Relaxed structures: P63/mmc PtSn(10-10) on Fm-3m Co2MnSi(110)

1 cell of PtSn(10-10) on 1 of Co2MnSi(110), with [1-210] along [1-10]; the film is strained by +1.9% and −4.5% in the plane and +2.3% along its normal. The learned potential PET-MAD placed the film on the substrate, for up to three pairs of terminations. DFT then relaxed up to 6 Å on each side of the interface, with the rest of the substrate held and the rest of the film rigid, and the same atoms of each slab alone.

The interface (12 Co, 6 Mn, 8 Pt, 6 Si and 8 Sn atoms), relaxed in r2SCAN+rVV10:
40
Lattice="3.9407 0 0 0 5.573 0 0 0 38.4" pbc="T T F"
Si 1.97 0 6.785
Co 0 1.393 6.785
Mn 1.97 2.787 6.785
Co 0 4.18 6.785
Mn 0 0 8.756
Co 1.97 1.393 8.756
Si 0 2.787 8.756
Co 1.97 4.18 8.756
Si 1.97 0 10.726
Co 0 1.393 10.726
Mn 1.97 2.787 10.726
Co 0 4.18 10.726
Co 1.968 1.385 12.691
Si 3.939 2.784 12.696
Co 1.968 4.183 12.694
Mn 3.938 5.571 12.691
Mn 1.967 2.773 14.64
Si 1.966 0.003 14.7
Co 3.937 1.372 14.677
Co 3.937 4.197 14.657
Si 3.935 2.813 16.567
Co 1.964 4.085 16.606
Co 1.963 1.477 16.656
Mn 3.932 5.534 16.696
Pt 3.924 1.733 18.721
Sn 1.95 5.513 18.749
Pt 3.915 4.185 19.842
Sn 1.946 2.578 20.725
Sn 3.911 5.487 22.054
Pt 1.941 1.342 23.159
Pt 1.94 4.096 23.283
Sn 3.91 2.717 24.492
Sn 1.94 5.503 25.582
Pt 3.908 4.109 26.85
Pt 3.909 1.324 26.852
Sn 1.939 2.719 28.13
Sn 3.912 5.505 29.201
Pt 1.939 1.305 30.435
Pt 1.94 4.138 30.44
Sn 3.912 2.722 31.627

The strained slab of P63/mmc PtSn(10-10) alone (8 Pt and 8 Sn atoms), relaxed in r2SCAN+rVV10:
16
Lattice="3.9407 0 0 0 5.573 0 0 0 26.88" pbc="T T F"
Sn 1.887 5.478 6.806
Pt 3.857 1.315 8.033
Pt 3.857 4.071 8.033
Sn 1.887 2.692 9.242
Sn 3.856 5.478 10.32
Pt 1.885 1.295 11.607
Pt 1.886 4.087 11.606
Sn 3.856 2.691 12.892
Sn 1.886 5.477 13.981
Pt 3.854 4.083 15.249
Pt 3.854 1.298 15.252
Sn 1.885 2.693 16.529
Sn 3.857 5.479 17.601
Pt 1.885 1.279 18.835
Pt 1.886 4.112 18.839
Sn 3.858 2.696 20.027
